Relaxed surfaces of GaVO2 (R-3m)

Miller indices refer to the conventional cell with roughly a = 3.0 Å, c = 19.1 Å. A slab's termination, or an adsorbate's site, needn't be the most stable one. Unless it was free, the lattice is the bulk crystal's, which may come from another functional.

A (0001) slab (8 Ga, 16 O and 8 V atoms, net moment 0.4 μB), relaxed in RPBE:
32
Lattice="4.9834 0 0 0 5.8882 0 0 0 28.0712" pbc="T T F"
Ga 3.829 1.484 7.816
Ga 1.338 4.538 7.819
O 2.55 0.852 9.474
O 4.948 2.209 9.472
O 2.457 3.812 9.473
O 0.059 5.168 9.475
V 1.636 2.324 10.588
V 4.128 3.695 10.589
V 4.156 0.673 10.663
V 1.665 5.348 10.664
O 0.798 0.868 11.717
O 3.285 2.224 11.696
O 0.793 3.796 11.696
O 3.29 5.152 11.716
Ga 3.268 2.238 13.865
Ga 0.775 3.782 13.867
Ga 0.78 0.838 14.205
Ga 3.27 5.182 14.206
O 0.761 0.852 16.375
O 3.248 2.208 16.355
O 0.756 3.812 16.354
O 3.253 5.168 16.375
V 4.873 2.404 17.407
V 2.382 3.617 17.408
V 2.41 0.751 17.483
V 4.902 5.268 17.483
O 4.081 0.868 18.598
O 1.495 2.224 18.596
O 3.988 3.796 18.597
O 1.59 5.153 18.599
Ga 0.216 1.594 20.253
Ga 2.709 4.428 20.255

A (0001) slab with H added as an adsorbate (16 Ga, 1 H, 32 O and 16 V atoms, net moment 0.9 μB), relaxed in RPBE with the first 36 atoms held:
65
Lattice="4.9834 5.8882 0 -4.9834 5.8882 0 0 0 28.0712" pbc="T T F"
Ga -1.155 1.484 6.566
Ga -3.645 4.538 6.569
Ga 1.338 4.538 6.569
Ga -1.155 7.372 6.566
O -0.035 2.209 8.222
O -2.526 3.812 8.223
O 2.457 3.812 8.223
O 0.059 5.168 8.225
O -2.434 6.74 8.224
O 2.55 6.74 8.224
O -0.035 8.097 8.222
O 0.059 11.056 8.225
V 1.636 2.324 9.338
V -0.855 3.695 9.339
V 1.636 8.212 9.338
V -0.855 9.583 9.339
V -3.318 5.348 9.414
V 1.665 5.348 9.414
V -0.827 6.561 9.413
V 4.156 6.561 9.413
O -1.698 2.224 10.446
O 0.793 3.796 10.446
O -1.698 8.112 10.446
O 0.793 9.684 10.446
O -1.693 5.152 10.466
O 3.29 5.152 10.466
O -4.185 6.756 10.467
O 0.798 6.756 10.467
Ga -1.715 2.238 12.615
Ga 0.775 3.782 12.617
Ga -1.715 8.127 12.615
Ga 0.775 9.67 12.617
Ga -1.714 5.182 12.956
Ga 3.27 5.182 12.956
Ga -4.204 6.726 12.955
Ga 0.78 6.726 12.955
O -1.713 2.229 15.132
O 0.753 3.826 15.119
O -1.72 5.165 15.076
O 3.272 5.171 15.094
O -4.237 6.737 15.087
O 0.771 6.741 15.054
O -1.72 8.107 15.067
O 0.775 9.689 15.077
V 2.414 3.632 16.11
V -0.064 2.386 16.199
V -2.605 3.629 16.187
V -0.091 5.32 16.206
V -2.578 6.604 16.166
V 2.401 6.643 16.187
V -0.055 8.268 16.152
V -0.041 11.149 16.235
O -3.399 5.167 17.231
O 1.614 2.224 17.264
O -0.947 3.82 17.318
O 1.564 5.168 17.305
O -0.962 6.801 17.301
O 4.059 6.753 17.333
O 1.555 8.124 17.254
O -0.965 9.627 17.285
Ga -1.623 8.173 18.862
Ga -1.092 1.344 19.277
Ga 1.451 4.726 19.286
Ga -1.292 4.14 19.383
H 2.791 5.841 19.726

A (0001) slab (16 Ga, 32 O and 16 V atoms, net moment 0.4 μB), relaxed in RPBE with the first 36 atoms held:
64
Lattice="4.9834 5.8882 0 -4.9834 5.8882 0 0 0 28.0712" pbc="T T F"
Ga -1.155 1.484 6.566
Ga -3.645 4.538 6.569
Ga 1.338 4.538 6.569
Ga -1.155 7.372 6.566
O -0.035 2.209 8.222
O -2.526 3.812 8.223
O 2.457 3.812 8.223
O 0.059 5.168 8.225
O -2.434 6.74 8.224
O 2.55 6.74 8.224
O -0.035 8.097 8.222
O 0.059 11.056 8.225
V 1.636 2.324 9.338
V -0.855 3.695 9.339
V 1.636 8.212 9.338
V -0.855 9.583 9.339
V -3.318 5.348 9.414
V 1.665 5.348 9.414
V -0.827 6.561 9.413
V 4.156 6.561 9.413
O -1.698 2.224 10.446
O 0.793 3.796 10.446
O -1.698 8.112 10.446
O 0.793 9.684 10.446
O -1.693 5.152 10.466
O 3.29 5.152 10.466
O -4.185 6.756 10.467
O 0.798 6.756 10.467
Ga -1.715 2.238 12.615
Ga 0.775 3.782 12.617
Ga -1.715 8.127 12.615
Ga 0.775 9.67 12.617
Ga -1.714 5.182 12.956
Ga 3.27 5.182 12.956
Ga -4.204 6.726 12.955
Ga 0.78 6.726 12.955
O 0.763 6.752 15.046
O -1.715 2.243 15.131
O 0.747 3.807 15.137
O -1.735 5.174 15.088
O 3.284 5.165 15.088
O -4.229 6.728 15.118
O -1.713 8.101 15.103
O 0.754 9.685 15.167
V 2.41 3.636 16.099
V 2.415 6.635 16.13
V -0.066 2.345 16.215
V -2.607 3.665 16.193
V -0.1 5.344 16.201
V -2.571 6.596 16.221
V -0.072 8.218 16.213
V -0.057 11.19 16.297
O 1.624 2.239 17.312
O -0.924 3.837 17.314
O -3.415 5.175 17.28
O 1.565 5.179 17.27
O -0.956 6.779 17.322
O 1.612 8.091 17.343
O -0.989 9.617 17.319
O 3.993 6.784 17.351
Ga -1.904 8.477 18.896
Ga 2.774 7.445 19
Ga -0.867 3.852 19.326
Ga 1.518 5.138 19.316

A (0001) slab with OH added as an adsorbate (16 Ga, 1 H, 33 O and 16 V atoms, net moment 0.8 μB), relaxed in RPBE with the first 36 atoms held:
66
Lattice="4.9834 5.8882 0 -4.9834 5.8882 0 0 0 28.0712" pbc="T T F"
Ga -1.155 1.484 6.566
Ga -3.645 4.538 6.569
Ga 1.338 4.538 6.569
Ga -1.155 7.372 6.566
O -0.035 2.209 8.222
O -2.526 3.812 8.223
O 2.457 3.812 8.223
O 0.059 5.168 8.225
O -2.434 6.74 8.224
O 2.55 6.74 8.224
O -0.035 8.097 8.222
O 0.059 11.056 8.225
V 1.636 2.324 9.338
V -0.855 3.695 9.339
V 1.636 8.212 9.338
V -0.855 9.583 9.339
V -3.318 5.348 9.414
V 1.665 5.348 9.414
V -0.827 6.561 9.413
V 4.156 6.561 9.413
O -1.698 2.224 10.446
O 0.793 3.796 10.446
O -1.698 8.112 10.446
O 0.793 9.684 10.446
O -1.693 5.152 10.466
O 3.29 5.152 10.466
O -4.185 6.756 10.467
O 0.798 6.756 10.467
Ga -1.715 2.238 12.615
Ga 0.775 3.782 12.617
Ga -1.715 8.127 12.615
Ga 0.775 9.67 12.617
Ga -1.714 5.182 12.956
Ga 3.27 5.182 12.956
Ga -4.204 6.726 12.955
Ga 0.78 6.726 12.955
O -1.725 5.16 15.038
O -1.733 2.213 15.092
O 0.801 3.814 15.1
O 3.263 5.171 15.106
O -4.231 6.749 15.055
O 0.795 6.75 15.109
O -1.703 8.124 15.082
O 0.759 9.674 15.119
V -0.099 2.413 16.122
V -2.555 6.641 16.127
V -2.585 3.624 16.156
V 2.442 3.63 16.212
V -0.066 5.291 16.156
V -0.105 8.267 16.211
V -0.072 11.159 16.205
V 2.441 6.623 16.25
O 1.523 2.189 17.268
O -0.962 3.832 17.271
O -3.353 5.198 17.282
O 1.564 5.157 17.325
O -0.959 6.693 17.268
O 4.121 6.763 17.295
O 1.556 8.125 17.339
O -0.928 9.681 17.267
Ga -1.817 5.203 18.889
Ga 0.443 1.358 18.988
Ga 1.442 4.706 19.371
Ga 1.332 8.584 19.379
O 1.819 6.665 19.969
H 1.859 6.655 20.941

A (0001) slab (16 Ga, 32 O and 16 V atoms, net moment 1 μB), relaxed in RPBE with the first 36 atoms held:
64
Lattice="4.9834 5.8882 0 -4.9834 5.8882 0 0 0 28.0712" pbc="T T F"
Ga -1.155 1.484 6.566
Ga -3.645 4.538 6.569
Ga 1.338 4.538 6.569
Ga -1.155 7.372 6.566
O -0.035 2.209 8.222
O -2.526 3.812 8.223
O 2.457 3.812 8.223
O 0.059 5.168 8.225
O -2.434 6.74 8.224
O 2.55 6.74 8.224
O -0.035 8.097 8.222
O 0.059 11.056 8.225
V 1.636 2.324 9.338
V -0.855 3.695 9.339
V 1.636 8.212 9.338
V -0.855 9.583 9.339
V -3.318 5.348 9.414
V 1.665 5.348 9.414
V -0.827 6.561 9.413
V 4.156 6.561 9.413
O -1.698 2.224 10.446
O 0.793 3.796 10.446
O -1.698 8.112 10.446
O 0.793 9.684 10.446
O -1.693 5.152 10.466
O 3.29 5.152 10.466
O -4.185 6.756 10.467
O 0.798 6.756 10.467
Ga -1.715 2.238 12.615
Ga 0.775 3.782 12.617
Ga -1.715 8.127 12.615
Ga 0.775 9.67 12.617
Ga -1.714 5.182 12.956
Ga 3.27 5.182 12.956
Ga -4.204 6.726 12.955
Ga 0.78 6.726 12.955
O -1.691 2.246 15.002
O -1.733 5.187 15.09
O 3.269 5.167 15.127
O -4.225 6.742 15.105
O 0.764 6.741 15.053
O -1.75 8.136 15.119
O 0.762 9.691 15.085
O 0.774 3.842 15.152
V -0.102 2.405 16.141
V -2.589 3.591 16.112
V 2.438 6.71 16.138
V -0.074 8.249 16.133
V 2.394 3.659 16.227
V -0.103 5.321 16.222
V -2.571 6.646 16.2
V -0.069 11.154 16.236
O 1.503 2.214 17.349
O -0.993 3.803 17.31
O -3.373 5.144 17.311
O 1.564 5.259 17.321
O -0.953 6.805 17.34
O 4.076 6.767 17.327
O 1.545 8.116 17.318
O -0.941 9.624 17.35
Ga 0.251 1.633 18.995
Ga -2.328 4.31 18.963
Ga 1.85 6.387 19.006
Ga -0.933 8.285 18.982
